Relaxed surfaces of InGa3Sb4 (P-43m)

Miller indices refer to the conventional cell with roughly a = 6.3 Å. A slab's termination, or an adsorbate's site, needn't be the most stable one. Unless it was free, the lattice is the bulk crystal's, which may come from another functional.

A (310) slab (18 Ga, 6 In and 24 Sb atoms), relaxed in r2SCAN+rVV10 with the first 24 atoms held:
48
Lattice="6.2108 0 0 0 19.6402 0 0 0 29.0702" pbc="T T F"
Sb 4.607 7.791 12.048
Ga 3.105 2.946 12.08
Ga 3.105 12.766 12.08
Sb 4.607 17.741 12.113
Sb 1.604 4.943 12.997
Ga 0 0 13.062
In 0 9.82 13.062
Sb 1.604 14.698 13.127
Sb 4.607 1.899 14.012
Ga 3.105 6.874 14.044
Ga 3.105 16.694 14.044
Sb 4.607 11.849 14.077
In 0 3.928 15.026
Ga 0 13.748 15.026
Sb 1.604 18.691 14.961
Sb 1.604 8.806 15.091
Ga 3.105 0.982 16.008
Sb 4.607 5.957 16.041
Ga 3.105 10.802 16.008
Sb 4.607 15.647 15.976
Sb 1.604 12.799 16.925
Ga 0 7.856 16.99
In 0 17.676 16.99
Sb 1.604 2.914 17.055
Sb 4.29 0 7.939
Ga 6.183 18.077 8.47
Sb 1.832 16.48 8.987
In 5.689 1.813 9.602
Sb 4.363 13.739 9.898
Sb 4.279 4.151 9.965
Ga 3.047 18.597 10.139
Ga 0.043 12.153 10.443
Sb 1.909 10.575 11.015
In 6.173 15.652 11.045
Sb 1.602 0.942 11.159
Ga 5.777 5.569 11.563
Ga 2.649 5.206 17.53
Sb 4.636 9.792 17.923
Sb 4.834 0.383 18.014
Ga 3.084 14.752 17.954
Ga 3.139 18.277 18.625
In 6.177 11.884 19.036
Sb 1.222 6.725 19.114
Sb 1.446 16.493 19.197
Ga 2.607 8.915 19.336
Sb 4.733 14.158 20.048
Ga 3.116 12.317 20.572
Sb 1.463 10.503 21.131

A (310) slab (27 Ga, 9 In and 36 Sb atoms), relaxed in r2SCAN+rVV10 with the first 24 atoms held:
72
Lattice="6.2108 0 0 0 19.6402 0 0 0 34.9622" pbc="T T F"
In 0 3.928 15.026
Ga 0 13.748 15.026
Sb 1.604 18.691 14.961
Sb 1.604 8.806 15.091
Ga 3.105 0.982 16.008
Sb 4.607 5.957 16.041
Ga 3.105 10.802 16.008
Sb 4.607 15.647 15.976
Sb 1.604 12.799 16.925
Ga 0 7.856 16.99
In 0 17.676 16.99
Sb 1.604 2.914 17.055
Sb 4.607 9.755 17.94
Sb 4.607 0.065 18.005
Ga 3.105 4.91 17.972
Ga 3.105 14.73 17.972
Sb 1.604 6.907 18.889
Ga 0 1.964 18.954
In 0 11.784 18.954
Sb 1.604 16.662 19.019
Sb 4.607 3.863 19.904
Ga 3.105 8.838 19.936
Ga 3.105 18.658 19.936
Sb 4.607 13.813 19.969
Sb 4.267 0.022 7.983
Ga 6.176 18.111 8.494
Sb 1.835 16.517 8.985
In 5.72 1.822 9.609
Sb 4.318 13.738 9.929
Sb 4.354 4.184 9.97
Ga 3.051 18.602 10.197
Ga 0.023 12.187 10.452
Sb 1.92 10.623 10.964
In 6.183 15.628 11.016
Sb 1.603 0.957 11.205
Ga 5.779 5.678 11.603
Sb 4.413 7.89 11.837
Ga 3.129 2.997 12.038
Sb 4.632 17.701 12.132
Ga 3.12 12.743 12.156
Sb 1.661 4.99 13.025
In 0.03 9.715 12.956
Sb 1.586 14.697 13.122
Ga 6.185 19.635 13.097
Sb 4.582 1.909 14
Ga 3.207 6.973 14.018
Ga 3.09 16.679 14.049
Sb 4.671 11.795 14.089
Sb 1.606 1.019 20.877
Ga 6.196 15.725 20.916
In 0.129 5.776 21.009
Sb 1.581 10.732 20.995
Ga 3.067 12.756 21.848
Ga 3.117 2.993 21.912
Sb 4.637 7.868 21.875
Sb 4.626 17.642 21.866
Sb 1.557 14.719 22.816
Ga 0 9.74 22.91
In 0.001 0.051 22.982
Sb 1.524 4.689 23.213
Ga 2.652 7.033 23.385
Sb 4.612 11.708 23.755
Ga 3.075 16.679 23.798
Sb 4.789 2.353 23.969
Ga 3.119 0.564 24.532
In 6.134 13.784 24.92
Sb 1.26 8.605 24.988
Sb 1.461 18.396 25.116
Ga 2.604 10.821 25.189
Sb 4.702 16.07 25.914
Ga 3.082 14.231 26.43
Sb 1.448 12.396 26.989
